Relaxed structures: I4/mmm In(001) on Im-3m Ta(100)

1 cell of In(001) on 1 of Ta(100), with [010] along [001]; the film is strained by −0.4% and −0.4% in the plane and +1.2% along its normal. The learned potential PET-MAD placed the film on the substrate, for up to three pairs of terminations. DFT then relaxed up to 6 Å on each side of the interface, with the rest of the substrate held and the rest of the film rigid, and the same atoms of each slab alone.

The interface (In5Ta7), relaxed in r2SCAN+rVV10:
12
Lattice="3.294 0 0 0 3.294 0 0 0 34.56" pbc="T T F"
Ta 3.288 3.293 6.809
Ta 1.643 1.644 8.249
Ta 3.292 3.292 9.915
Ta 1.647 1.647 11.593
Ta 0 0.002 13.269
Ta 1.647 1.649 14.899
Ta 3.292 0.003 16.49
In 1.645 1.654 18.364
In 0.012 0.06 20.724
In 1.647 1.715 23.224
In 0 0.06 25.579
In 1.648 1.711 27.952

The strained slab of I4/mmm In(001) alone (In5), relaxed in r2SCAN+rVV10:
5
Lattice="3.294 0 0 0 3.294 0 0 0 23.04" pbc="T T F"
In 1.603 1.679 6.557
In 3.268 0.049 9.075
In 1.645 1.728 11.518
In 3.292 0.072 13.872
In 1.646 1.723 16.245
